Relaxed structures: Fm-3m Ir(111) on R-3m Bi4Se3(0001)

7 cells of Ir(111) on 3 of Bi4Se3(0001), with [12-3] along [10-10]; the film is strained by +3.3% and +3.3% in the plane and −1.4% along its normal. The learned potential PET-MAD placed the film on the substrate, for up to three pairs of terminations. DFT then relaxed up to 6 Å on each side of the interface, with the rest of the substrate held and the rest of the film rigid, and the same atoms of each slab alone.

The strained slab of Fm-3m Ir(111) alone (Ir42), relaxed in r2SCAN+rVV10:
42
Lattice="0 7.4042 0 -6.4122 -3.7021 0 0 0 24" pbc="T T F"
Ir -6.099 -2.111 6.631
Ir -1.519 -0.524 6.631
Ir -4.267 0.004 6.631
Ir -2.435 2.12 6.631
Ir -5.184 2.649 6.631
Ir -0.603 4.235 6.631
Ir -3.351 4.764 6.631
Ir -3.044 -1.05 8.747
Ir -5.793 -0.521 8.747
Ir -1.212 1.066 8.747
Ir -3.96 1.595 8.747
Ir -2.128 3.71 8.747
Ir -4.876 4.239 8.747
Ir -0.296 5.826 8.747
Ir -4.568 -1.581 10.911
Ir -2.736 0.534 10.911
Ir -5.484 1.063 10.911
Ir -0.904 2.65 10.911
Ir -3.652 3.179 10.911
Ir -6.4 3.707 10.911
Ir -1.82 5.294 10.911
Ir -6.099 -2.108 13.104
Ir -1.519 -0.522 13.104
Ir -4.268 0.007 13.104
Ir -2.435 2.123 13.104
Ir -5.184 2.651 13.104
Ir -0.603 4.238 13.104
Ir -3.352 4.767 13.104
Ir -3.045 -1.052 15.278
Ir -5.793 -0.523 15.278
Ir -1.212 1.064 15.278
Ir -3.961 1.593 15.278
Ir -2.128 3.708 15.278
Ir -4.877 4.237 15.278
Ir -0.296 5.824 15.278
Ir -4.569 -1.581 17.391
Ir -2.737 0.534 17.391
Ir -5.485 1.063 17.391
Ir -0.905 2.65 17.391
Ir -3.653 3.179 17.391
Ir -6.401 3.707 17.391
Ir -1.821 5.294 17.391

The interface (Bi12Ir42Se9), relaxed in r2SCAN+rVV10:
63
Lattice="0 7.4042 0 -6.4122 -3.7021 0 0 0 38.4" pbc="T T F"
Bi -4.274 -2.468 7.161
Bi -2.137 1.234 7.161
Bi 0.001 4.936 7.161
Bi -4.273 0 8.909
Bi -6.41 3.702 8.909
Bi -2.136 3.702 8.909
Se -6.411 -1.233 11.505
Se -2.136 -1.233 11.505
Se -4.273 2.469 11.505
Bi -4.275 -2.468 13.007
Bi -2.137 1.234 13.007
Bi 0 4.936 13.007
Se -4.326 -0.058 14.894
Se -6.328 3.678 14.892
Se -2.153 3.782 14.892
Bi -4.256 2.412 16.716
Bi -0.036 2.477 16.685
Bi -2.09 6.19 16.71
Se -4.271 4.93 17.991
Se -6.4 1.215 18.462
Se -2.118 1.224 18.504
Ir -2.439 -0.388 20.426
Ir -0.576 1.743 20.428
Ir -3.355 2.295 20.424
Ir -4.26 4.92 20.403
Ir -5.176 0.146 20.453
Ir -6.085 2.811 20.455
Ir -1.524 4.394 20.457
Ir -5.791 -3.012 22.571
Ir -3.952 -0.898 22.57
Ir -2.124 1.218 22.596
Ir -4.861 1.752 22.586
Ir -0.289 3.322 22.588
Ir -3.04 3.857 22.569
Ir -1.217 5.979 22.586
Ir -5.475 -1.424 24.743
Ir -0.903 0.152 24.741
Ir -3.65 0.697 24.742
Ir -1.806 2.805 24.743
Ir -4.564 3.334 24.743
Ir -2.729 5.446 24.744
Ir -6.395 1.217 24.751
Ir -2.43 -0.37 26.936
Ir -5.178 0.159 26.936
Ir -0.598 1.746 26.936
Ir -3.346 2.275 26.936
Ir -6.094 2.804 26.936
Ir -1.514 4.39 26.936
Ir -4.262 4.919 26.936
Ir -5.787 -3.015 29.111
Ir -3.955 -0.899 29.111
Ir -2.123 1.216 29.111
Ir -4.871 1.745 29.111
Ir -0.291 3.332 29.111
Ir -3.039 3.86 29.111
Ir -1.207 5.976 29.111
Ir -5.48 -1.429 31.223
Ir -0.9 0.158 31.223
Ir -3.648 0.686 31.223
Ir -6.396 1.215 31.223
Ir -1.816 2.802 31.223
Ir -4.564 3.331 31.223
Ir -2.732 5.446 31.223
